Relaxed structures from a DFT study of a recoiling Al atom in AlN (P63mc); wurtzite structure, bonded to 4 N, 192-atom cell at 0 K, 33° from pointing at a bonded neighbour, on a line that passes 0.2 Å from the Al atom 3.1 Å ahead

They can include metastable forms, forms that only their symmetry keeps from distorting, and reference structures, such as a clean host or a free molecule. Many lattices were held, and may come from another functional. Learned potentials proposed many of the starting structures, and made any amorphous part.

A supercell (96 Al and 96 N atoms), relaxed in r2SCAN:
192
Lattice="4.6548 8.0624 -9.9511 -4.6548 -8.0624 -9.9511 -4.6548 13.4373 0" pbc="T T T"
N 0 1.792 -18.016
N -1.552 4.479 -18.016
N -3.103 7.167 -18.016
N -4.655 9.854 -18.016
N -3.103 12.542 -18.016
Al -1.552 0.896 -17.426
Al 0 3.583 -17.426
Al -1.552 6.271 -17.426
Al -3.103 8.958 -17.426
Al -4.655 11.646 -17.426
N -1.552 0.896 -15.528
N -3.103 3.583 -15.528
N 0 3.583 -15.528
N -4.655 6.271 -15.528
N -1.552 6.271 -15.528
N -6.206 8.958 -15.528
N -3.103 8.958 -15.528
N 0 8.958 -15.528
N -4.655 11.646 -15.528
N -1.552 11.646 -15.528
N -3.103 14.333 -15.528
Al -1.552 -0.896 -14.938
Al -3.103 1.792 -14.938
Al 0 1.792 -14.938
Al -4.655 4.479 -14.938
Al -1.552 4.479 -14.938
Al 1.552 4.479 -14.938
Al -3.103 7.167 -14.938
Al 0 7.167 -14.938
Al -4.655 9.854 -14.938
Al -1.552 9.854 -14.938
Al -3.103 12.542 -14.938
N -3.103 -3.583 -13.04
N -4.655 -0.896 -13.04
N -1.552 -0.896 -13.04
N -3.103 1.792 -13.04
N 0 1.792 -13.04
N -4.655 4.479 -13.04
N -1.552 4.479 -13.04
N 1.552 4.479 -13.04
N -6.206 7.167 -13.04
N -3.103 7.167 -13.04
N 0 7.167 -13.04
N -4.655 9.854 -13.04
N -1.552 9.854 -13.04
N 1.552 9.854 -13.04
N -3.103 12.542 -13.04
N 0 12.542 -13.04
N -1.552 15.229 -13.04
Al -3.103 -1.792 -12.451
Al -4.655 0.896 -12.451
Al -1.552 0.896 -12.451
Al -6.206 3.583 -12.451
Al -3.103 3.583 -12.451
Al 0 3.583 -12.451
Al -4.655 6.271 -12.451
Al -1.552 6.271 -12.451
Al 1.552 6.271 -12.451
Al -6.206 8.958 -12.451
Al -3.103 8.958 -12.451
Al 0 8.958 -12.451
Al -4.655 11.646 -12.451
Al -1.552 11.646 -12.451
Al -3.103 14.333 -12.451
Al 0 14.333 -12.451
Al -1.552 17.021 -12.451
N -4.655 -4.479 -10.552
N -6.206 -1.792 -10.552
N -3.103 -1.792 -10.552
N -4.655 0.896 -10.552
N -1.552 0.896 -10.552
N -6.206 3.583 -10.552
N -3.103 3.583 -10.552
N 0 3.583 -10.552
N -7.758 6.271 -10.552
N -4.655 6.271 -10.552
N -1.552 6.271 -10.552
N 1.552 6.271 -10.552
N -6.206 8.958 -10.552
N -3.103 8.958 -10.552
N 0 8.958 -10.552
N 3.103 8.958 -10.552
N -4.655 11.646 -10.552
N -1.552 11.646 -10.552
N 1.552 11.646 -10.552
N -3.103 14.333 -10.552
N 0 14.333 -10.552
N -1.552 17.021 -10.552
N 0 19.708 -10.552
Al -4.655 -6.271 -9.963
Al -3.103 -3.583 -9.963
Al -4.655 -0.896 -9.963
Al -1.552 -0.896 -9.963
Al -6.206 1.792 -9.963
Al -3.103 1.792 -9.963
Al 0 1.792 -9.963
Al -7.758 4.479 -9.963
Al -4.655 4.479 -9.963
Al -1.552 4.479 -9.963
Al 1.552 4.479 -9.963
Al -6.206 7.167 -9.963
Al -3.103 7.167 -9.963
Al 0 7.167 -9.963
Al 3.103 7.167 -9.963
Al -4.655 9.854 -9.963
Al -1.552 9.854 -9.963
Al 1.552 9.854 -9.963
Al -3.103 12.542 -9.963
Al 0 12.542 -9.963
Al -1.552 15.229 -9.963
Al 1.552 15.229 -9.963
Al 0 17.916 -9.963
N -3.103 -3.583 -8.065
N -4.655 -0.896 -8.065
N -1.552 -0.896 -8.065
N -6.206 1.792 -8.065
N -3.103 1.792 -8.065
N 0 1.792 -8.065
N -4.655 4.479 -8.065
N -1.552 4.479 -8.065
N 1.552 4.479 -8.065
N -6.206 7.167 -8.065
N -3.103 7.167 -8.065
N 0 7.167 -8.065
N 3.103 7.167 -8.065
N -4.655 9.854 -8.065
N -1.552 9.854 -8.065
N 1.552 9.854 -8.065
N -3.103 12.542 -8.065
N 0 12.542 -8.065
N -1.552 15.229 -8.065
Al -3.103 -1.792 -7.475
Al -4.655 0.896 -7.475
Al -1.552 0.896 -7.475
Al -6.206 3.583 -7.475
Al -3.103 3.583 -7.475
Al 0 3.583 -7.475
Al -7.758 6.271 -7.475
Al -4.655 6.271 -7.475
Al -1.552 6.271 -7.475
Al 1.552 6.271 -7.475
Al -6.206 8.958 -7.475
Al -3.103 8.958 -7.475
Al 0 8.958 -7.475
Al -4.655 11.646 -7.475
Al -1.552 11.646 -7.475
Al 1.552 11.646 -7.475
Al -3.103 14.333 -7.475
Al 0 14.333 -7.475
Al -1.552 17.021 -7.475
N -3.103 -1.792 -5.577
N -1.552 0.896 -5.577
N -3.103 3.583 -5.577
N 0 3.583 -5.577
N -4.655 6.271 -5.577
N -1.552 6.271 -5.577
N 1.552 6.271 -5.577
N -6.206 8.958 -5.577
N -3.103 8.958 -5.577
N 0 8.958 -5.577
N -4.655 11.646 -5.577
N -1.552 11.646 -5.577
N -3.103 14.333 -5.577
Al -1.552 -0.896 -4.987
Al -3.103 1.792 -4.987
Al 0 1.792 -4.987
Al -4.655 4.479 -4.987
Al -1.552 4.479 -4.987
Al 1.552 4.479 -4.987
Al -6.206 7.167 -4.987
Al -3.103 7.167 -4.987
Al 0 7.167 -4.987
Al -4.655 9.854 -4.987
Al -1.552 9.854 -4.987
Al -3.103 12.542 -4.987
Al -1.552 15.229 -4.987
N -1.552 -0.896 -3.089
N 0 1.792 -3.089
N -1.552 4.479 -3.089
N -3.103 7.167 -3.089
N -4.655 9.854 -3.089
N -1.552 9.854 -3.089
N -3.103 12.542 -3.089
Al -1.552 0.896 -2.499
Al -3.103 3.583 -2.499
Al 0 3.583 -2.499
Al -1.552 6.271 -2.499
Al -3.103 8.958 -2.499
Al -4.655 11.646 -2.499
Al -3.103 14.333 -2.499
N -3.103 8.958 -0.601
Al -1.552 4.479 -0.012

A supercell after a recoil (96 Al and 96 N atoms), relaxed in r2SCAN:
192
Lattice="4.6548 8.0624 -9.9511 -4.6548 -8.0624 -9.9511 -4.6548 13.4373 0" pbc="T T T"
N 0.079 1.936 -18.025
N -1.475 4.619 -18.033
N -3.02 7.317 -18.009
N -4.566 10.003 -18.013
N -3.023 12.69 -18.024
Al -1.474 1.041 -17.436
Al -3.027 3.726 -17.442
Al 0.069 3.723 -17.446
Al -1.478 6.405 -17.437
Al -3.011 9.114 -17.418
Al -4.572 11.796 -17.425
N -1.475 1.054 -15.535
N -3.029 3.722 -15.543
N 0.078 3.744 -15.544
N -4.572 6.411 -15.534
N -1.482 6.375 -15.54
N 0.08 8.97 -15.531
N -6.066 9.103 -15.525
N -2.997 9.101 -15.526
N -4.62 11.796 -15.527
N -1.631 11.806 -15.521
N -3.04 14.498 -15.529
Al -1.427 10.012 -14.959
Al -1.487 -0.735 -14.933
Al -3.028 1.94 -14.943
Al 0.07 1.946 -14.941
Al -4.577 4.623 -14.948
Al -1.489 4.604 -14.941
Al 1.627 4.603 -14.941
Al -6.125 7.314 -14.945
Al -3.025 7.315 -14.949
Al 0.026 7.265 -14.918
Al -4.537 10.006 -14.936
Al -3.106 12.705 -14.925
N -4.575 4.626 -13.053
N -1.473 4.62 -13.05
N 1.631 4.629 -13.058
N -3.015 7.313 -13.055
N -1.457 10.005 -13.051
N 1.636 9.997 -13.063
N -2.997 -3.428 -13.021
N -4.57 -0.742 -13.035
N -1.474 -0.742 -13.033
N -3.023 1.938 -13.048
N 0.077 1.946 -13.048
N -6.124 7.316 -13.047
N 0.09 7.288 -13.046
N -4.559 10.006 -13.035
N -3.042 12.701 -13.025
N 0.055 12.717 -13.013
N -1.481 15.387 -13.039
Al -4.575 1.049 -12.451
Al -6.125 3.729 -12.457
Al -3.028 3.727 -12.457
Al -7.677 6.417 -12.465
Al -4.571 6.42 -12.466
Al -1.479 6.409 -12.452
Al -3.006 9.106 -12.461
Al 0.091 9.109 -12.471
Al -3.02 -1.639 -12.442
Al -1.472 1.048 -12.449
Al 0.074 3.729 -12.449
Al 1.632 6.406 -12.436
Al -6.107 9.103 -12.446
Al -4.58 11.794 -12.44
Al -1.487 11.792 -12.442
Al -3.031 14.489 -12.438
Al 0.075 14.5 -12.432
Al -1.468 17.17 -12.441
N -4.577 1.043 -10.559
N -1.464 1.043 -10.557
N -6.126 3.73 -10.567
N -3.02 3.727 -10.573
N 0.087 3.732 -10.563
N -7.674 6.417 -10.565
N -4.569 6.427 -10.576
N -1.469 6.425 -10.571
N 1.633 6.415 -10.552
N -3.015 9.104 -10.561
N 0.084 9.1 -10.569
N 3.185 9.099 -10.57
N 1.631 11.794 -10.58
N -1.471 17.174 -10.55
N 0.082 19.855 -10.552
N -4.567 -4.337 -10.549
N -6.128 -1.637 -10.541
N -3.022 -1.643 -10.537
N -6.118 9.103 -10.547
N -4.574 11.792 -10.544
N -1.477 11.792 -10.548
N -3.025 14.487 -10.543
N 0.079 14.493 -10.54
Al -4.573 -6.133 -9.974
Al -6.129 -3.439 -9.983
Al -3.016 -3.444 -9.978
Al -4.579 -0.74 -9.969
Al -1.464 -0.743 -9.968
Al -6.118 1.948 -9.952
Al -3.021 1.938 -9.968
Al -7.67 4.626 -9.963
Al -4.57 4.633 -9.981
Al -1.472 4.632 -9.975
Al -6.121 7.306 -9.969
Al -3.021 7.312 -9.968
Al 0.079 7.313 -9.964
Al 3.184 7.313 -9.962
Al -4.563 9.997 -9.966
Al -1.466 9.997 -9.969
Al 1.633 10.002 -9.985
Al -3.023 12.694 -9.958
Al 0.082 12.69 -9.977
Al -1.475 15.383 -9.951
Al 1.631 15.385 -9.952
Al 0.084 18.066 -9.954
Al 0.076 1.947 -9.948
Al 1.629 4.626 -9.948
N -3.021 -3.444 -8.06
N -4.576 -0.762 -8.06
N -1.466 -0.764 -8.058
N -6.113 1.943 -8.053
N -3.02 1.896 -8.1
N -4.574 4.649 -8.117
N -1.465 4.648 -8.114
N 1.637 4.627 -8.063
N -6.129 7.315 -8.069
N -3.021 7.314 -8.067
N 0.084 7.317 -8.068
N 3.183 7.315 -8.069
N -4.567 9.994 -8.068
N -1.469 10 -8.07
N 1.633 10.001 -8.084
N -3.025 12.691 -8.061
N 0.081 12.69 -8.076
N -1.473 15.379 -8.057
N 0.074 1.942 -8.05
Al -3.021 -1.65 -7.582
Al -4.56 1.048 -7.46
Al -1.478 1.048 -7.457
Al -6.101 3.744 -7.458
Al 0.061 3.744 -7.452
Al -7.678 6.413 -7.481
Al -4.572 6.405 -7.487
Al -1.469 6.405 -7.485
Al 1.632 6.416 -7.473
Al -6.113 9.097 -7.487
Al -3.015 9.096 -7.476
Al 0.083 9.104 -7.484
Al -4.563 11.779 -7.479
Al -1.469 11.792 -7.484
Al -3.027 14.486 -7.465
Al 0.079 14.481 -7.479
Al -1.465 17.173 -7.468
Al -3.021 3.693 -7.449
N -3.781 3.47 -5.717
N -2.255 3.461 -5.72
N -1.453 0.903 -5.577
N 0.25 3.737 -5.566
N -4.601 6.445 -5.575
N -1.449 6.434 -5.575
N 1.636 6.43 -5.572
N -6.132 9.126 -5.586
N -3.016 9.086 -5.578
N 0.084 9.114 -5.586
N -4.557 11.745 -5.582
N -1.471 11.786 -5.586
N -3.022 14.471 -5.573
Al -1.408 -0.8 -4.962
Al -3.016 1.895 -5.027
Al 0.057 1.944 -5.006
Al 1.727 4.638 -4.973
Al -6.148 7.332 -4.985
Al -3.02 7.293 -4.982
Al 0.092 7.335 -4.986
Al -4.556 9.972 -4.98
Al -1.471 9.996 -4.994
Al -3.014 12.685 -4.992
Al -4.793 4.69 -4.934
Al -1.246 4.683 -4.935
N -1.475 -0.778 -3.089
N 0.077 1.938 -3.099
N -1.443 4.65 -3.062
N -3.023 7.315 -3.082
N -4.571 9.992 -3.087
N -1.471 10 -3.097
N -3.027 12.683 -3.096
Al -1.474 1.045 -2.52
Al -3.023 3.735 -2.542
Al 0.101 3.725 -2.496
Al -1.468 6.434 -2.484
Al -3.015 9.105 -2.492
Al -4.563 11.78 -2.488
N -3.017 9.111 -0.595
